Relaxed structures from a DFT study of the aqueous oxidation of the Si-H bond of Si(GeH3)2(OH)-H (a cluster model of SiGe) by peracetic acid; 3 further explicit waters

They can include metastable forms and fragments. Learned potentials proposed many of the starting structures.

The reactants' complex (2 C, 2 Ge, 18 H, 7 O and 1 Si atoms, singlet), relaxed in B3LYP-D4 in a continuum of water:
30
pbc="F F F"
O -0.3 0.247 2.218
Si -1.066 1.447 1.346
Ge -2.612 0.505 -0.226
Ge 0.622 2.846 0.383
H -1.866 2.299 2.275
O 1.701 -1.721 -0.596
O 0.888 -0.76 -1.274
C 1.579 -0.015 -2.177
C 0.637 0.883 -2.921
O 2.773 -0.109 -2.344
O -0.373 -3.434 0.229
O 2.245 -0.439 1.582
O -1.536 -2.088 2.288
H -0.775 -0.635 2.286
H -1.994 -0.625 -1.068
H -3.125 1.6 -1.187
H -3.836 -0.076 0.518
H 0.022 3.724 -0.734
H 1.788 2.033 -0.207
H 1.206 3.789 1.46
H -1.143 -2.606 1.539
H 0.346 0.37 -3.853
H 1.159 1.813 -3.178
H -0.268 1.095 -2.339
H 0.398 -2.898 -0.061
H -0.001 -4.287 0.497
H 2.708 0.384 1.355
H 1.951 -1.221 0.263
H 1.342 -0.15 1.872
H -2.47 -1.971 2.054

The products' complex (2 C, 2 Ge, 18 H, 7 O and 1 Si atoms, singlet), relaxed in B3LYP-D4 in a continuum of water:
30
pbc="F F F"
O 1.522 -0.232 -1.393
Si 1.291 -0.552 0.22
Ge 3.449 -0.302 1.223
Ge 0.251 -2.684 0.555
H -1.347 0.241 1.084
O 0.22 0.549 0.866
O -2.284 -0.007 1.37
C -3.091 -0.243 0.352
C -4.473 -0.654 0.767
O -2.738 -0.143 -0.821
O 2.274 2.428 -1.786
O -0.763 -0.436 -2.744
O 0.962 3.075 0.531
H 0.707 -0.309 -1.969
H 4.005 1.116 0.972
H 3.37 -0.523 2.748
H 4.454 -1.32 0.645
H -1.064 -2.798 -0.242
H 1.192 -3.817 0.094
H -0.068 -2.907 2.048
H 0.463 1.522 0.806
H -4.88 0.072 1.487
H -5.13 -0.737 -0.106
H -4.413 -1.627 1.281
H 2.092 1.461 -1.736
H 3.239 2.504 -1.754
H -1.443 -0.294 -2.048
H -0.889 0.292 -3.372
H 1.59 3.364 1.211
H 1.503 2.959 -0.291

An intermediate (2 C, 2 Ge, 18 H, 7 O and 1 Si atoms, singlet), relaxed in B3LYP-D4 in a continuum of water:
30
pbc="F F F"
O 2.255 -0.385 -1.091
Si 0.451 -0.384 -0.979
Ge 0.15 -2.218 -2.501
Ge 0.209 1.832 -1.938
H 0.577 -0.715 0.465
O -1.411 -0.13 -0.719
O -2.017 -1.33 -0.163
C -2.354 -1.229 1.124
C -2.978 -2.499 1.626
O -2.184 -0.23 1.806
O 3.211 1.401 0.56
O 1.644 1.454 2.478
O -0.695 2.03 1.768
H 2.614 -0.237 -1.98
H -1.277 -2.344 -3.091
H 1.113 -2.098 -3.712
H 0.475 -3.591 -1.857
H -0.245 2.931 -0.938
H -0.816 1.898 -3.099
H 1.554 2.338 -2.519
H -1.227 1.204 1.645
H -2.367 -2.876 2.46
H -3.051 -3.262 0.842
H -3.979 -2.264 2.017
H 2.317 1.46 1.639
H 0.668 1.7 2.169
H 2.885 0.712 -0.108
H 3.212 2.248 0.086
H 1.938 2.128 3.116
H -0.67 2.456 0.895

An intermediate (2 C, 2 Ge, 18 H, 7 O and 1 Si atoms, singlet), relaxed in B3LYP-D4 in a continuum of water:
30
pbc="F F F"
O 2.466 -0.399 -1.38
Si 0.079 -0.32 -0.939
Ge 0.109 -2.118 -2.51
Ge 0.279 1.903 -1.794
H 0.666 -0.63 0.382
O -1.627 -0.145 -0.517
O -2.126 -1.395 0.02
C -2.488 -1.301 1.315
C -3.06 -2.599 1.798
O -2.371 -0.288 1.976
O 3.569 1.209 0.48
O 1.619 1.576 2.342
O -0.996 2.125 1.737
H 2.754 -0.104 -2.257
H -1.32 -2.491 -2.96
H 0.913 -1.721 -3.766
H 0.766 -3.379 -1.911
H -1.082 2.632 -1.801
H 0.807 1.846 -3.242
H 1.267 2.731 -0.951
H -1.49 1.281 1.651
H -2.576 -2.861 2.75
H -2.93 -3.406 1.067
H -4.134 -2.446 1.99
H 2.848 1.392 1.137
H 0.69 1.795 2.079
H 2.918 0.207 -0.731
H 3.78 2.073 0.094
H 1.848 2.225 3.024
H -1.177 2.611 0.918
